Relaxed structures: Fm-3m HgF2(110) on I-42d CuInS2(110)

2 cells of HgF2(110) on 1 of CuInS2(110), with [1-12] along [1-11]; the film is strained by +0.2% and −0.8% in the plane and +0.7% along its normal. The learned potential PET-MAD placed the film on the substrate, for up to three pairs of terminations. DFT then relaxed up to 6 Å on each side of the interface, with the rest of the substrate held and the rest of the film rigid, and the same atoms of each slab alone.

The interface (12 Cu, 48 F, 24 Hg, 12 In and 24 S atoms), relaxed in r2SCAN+rVV10:
120
Lattice="6.7768 0 0 -2.3177 6.3681 0 0 0 60.48" pbc="T T F"
S 1.046 3.769 7.494
S 5.702 0.843 7.618
In 1.35 5.997 8.226
Cu -0.854 2.984 8.294
Cu 2.058 3.312 9.476
In 0.067 0.03 9.643
S 4.342 3.916 9.563
S 2.329 0.976 9.783
S 1.138 4.064 11.468
In 5.593 3.179 11.578
Cu 1.089 6.367 11.578
S 5.591 0.704 11.703
S 2.187 0.704 13.414
Cu 0 0 13.527
In 2.23 3.184 13.527
S 4.546 4.072 13.64
S 5.705 0.888 15.358
In 3.388 0 15.471
Cu -1.159 3.184 15.471
S 1.028 3.888 15.584
S 4.416 3.888 17.301
In 0 0 17.414
Cu 2.23 3.184 17.414
S 2.316 0.888 17.527
S 1.157 4.072 19.245
Cu 3.388 0 19.358
In -1.159 3.184 19.358
S 5.575 0.704 19.471
S 2.187 0.704 21.188
Cu 0 0 21.301
In 2.23 3.184 21.301
S 4.546 4.072 21.414
S 5.705 0.888 23.132
In 3.388 0 23.245
Cu -1.159 3.184 23.245
S 1.028 3.888 23.358
S 4.411 3.912 25.052
In 6.754 0.026 25.229
Cu 2.232 3.193 25.194
S 2.312 0.901 25.288
S 1.178 4.069 27.013
In -1.132 3.218 27.099
Cu 1.076 6.366 27.1
S 5.556 0.746 27.289
S 2.17 0.678 28.896
S 4.415 4.228 29.003
Cu -0.002 0.166 29.226
In 2.183 3.122 29.16
F 0.739 4.076 30.253
F 5.515 1.013 30.588
Hg 3.177 0.165 31.037
Hg 5.312 3.36 31.144
F 2.85 2.749 31.17
F -1.507 5.81 31.375
F 1.933 5.669 32.707
F -0.226 2.65 32.838
Hg 6.535 0.207 33.091
F 2.138 0.996 33.162
Hg 2.006 3.333 33.227
F 4.239 4.058 33.184
F 5.37 0.986 34.838
F 0.816 4.213 34.99
Hg 3.095 0.211 35.11
Hg 5.343 3.41 35.117
F -1.477 5.797 35.091
F 3.117 2.583 35.171
Hg 6.477 0.231 37.032
F 1.952 1.027 37.032
F -0.322 2.619 37.032
Hg 1.93 3.415 37.032
F 4.181 4.211 37.032
F 1.908 5.803 37.032
Hg 3.088 0.231 39.004
F 5.34 1.027 39.004
F 3.066 2.619 39.004
Hg 5.318 3.415 39.004
F 0.793 4.211 39.004
F -1.481 5.803 39.004
Hg 6.477 0.231 40.976
F 1.952 1.027 40.976
F -0.322 2.619 40.976
Hg 1.93 3.415 40.976
F 4.181 4.211 40.976
F 1.908 5.803 40.976
Hg 3.088 0.231 42.948
F 5.34 1.027 42.948
F 3.066 2.619 42.948
Hg 5.318 3.415 42.948
F 0.793 4.211 42.948
F -1.481 5.803 42.948
Hg 6.477 0.231 44.92
F 1.952 1.027 44.92
F -0.322 2.619 44.92
Hg 1.93 3.415 44.92
F 4.181 4.211 44.92
F 1.908 5.803 44.92
Hg 3.088 0.231 46.892
F 5.34 1.027 46.892
F 3.066 2.619 46.892
Hg 5.318 3.415 46.892
F 0.793 4.211 46.892
F -1.481 5.803 46.892
Hg 6.479 0.227 48.853
F 1.909 0.978 48.854
F -0.277 2.665 48.857
Hg 1.931 3.411 48.853
F 4.139 4.162 48.854
F 1.953 5.849 48.857
F 5.41 1.183 50.82
F 3.014 2.448 50.818
F 0.863 4.367 50.82
F -1.534 5.632 50.818
Hg 3.096 0.226 50.897
Hg 5.325 3.41 50.897
Hg 6.49 0.226 52.834
Hg 1.942 3.41 52.834
F 1.704 0.748 52.945
F 3.934 3.932 52.945
F -0.048 2.888 52.958
F 2.182 6.072 52.958

The strained slab of Fm-3m HgF2(110) alone (48 F and 24 Hg atoms), relaxed in r2SCAN+rVV10:
72
Lattice="6.7768 0 0 -2.3177 6.3681 0 0 0 35.84" pbc="T T F"
F 5.521 1.361 6.976
F 2.906 2.259 6.982
F 0.975 4.546 6.977
F -1.632 5.447 6.983
Hg 3.106 0.22 7.097
Hg 5.328 3.405 7.095
Hg 6.487 0.225 9.02
Hg 1.94 3.406 9.016
F 1.831 0.891 9.073
F -0.183 2.74 9.074
F 4.063 4.072 9.071
F 2.05 5.912 9.079
Hg 3.094 0.223 11.041
F 5.387 1.084 11.027
F 3.038 2.548 11.022
Hg 5.329 3.406 11.039
F 0.838 4.271 11.025
F -1.511 5.73 11.02
Hg 6.487 0.229 12.987
F 1.962 1.025 12.987
F -0.312 2.617 12.987
Hg 1.939 3.413 12.987
F 4.191 4.209 12.987
F 1.917 5.801 12.987
Hg 3.098 0.229 14.959
F 5.35 1.025 14.959
F 3.076 2.617 14.959
Hg 5.328 3.413 14.959
F 0.803 4.209 14.959
F -1.471 5.801 14.959
Hg 6.487 0.229 16.931
F 1.962 1.025 16.931
F -0.312 2.617 16.931
Hg 1.939 3.413 16.931
F 4.191 4.209 16.931
F 1.917 5.801 16.931
Hg 3.098 0.229 18.904
F 5.35 1.025 18.904
F 3.076 2.617 18.904
Hg 5.328 3.413 18.904
F 0.803 4.209 18.904
F -1.471 5.801 18.904
Hg 6.487 0.229 20.876
F 1.962 1.025 20.876
F -0.312 2.617 20.876
Hg 1.939 3.413 20.876
F 4.191 4.209 20.876
F 1.917 5.801 20.876
Hg 3.098 0.229 22.848
F 5.35 1.025 22.848
F 3.076 2.617 22.848
Hg 5.328 3.413 22.848
F 0.803 4.209 22.848
F -1.471 5.801 22.848
Hg 6.488 0.225 24.808
F 1.919 0.976 24.81
F -0.267 2.663 24.812
Hg 1.941 3.409 24.808
F 4.149 4.16 24.81
F 1.963 5.847 24.812
F 5.42 1.181 26.775
F 3.023 2.446 26.774
F 0.873 4.365 26.775
F -1.524 5.63 26.774
Hg 3.105 0.224 26.853
Hg 5.335 3.408 26.853
Hg 6.499 0.224 28.79
Hg 1.952 3.408 28.79
F 1.714 0.746 28.901
F -0.038 2.886 28.913
F 3.944 3.93 28.901
F 2.192 6.07 28.913
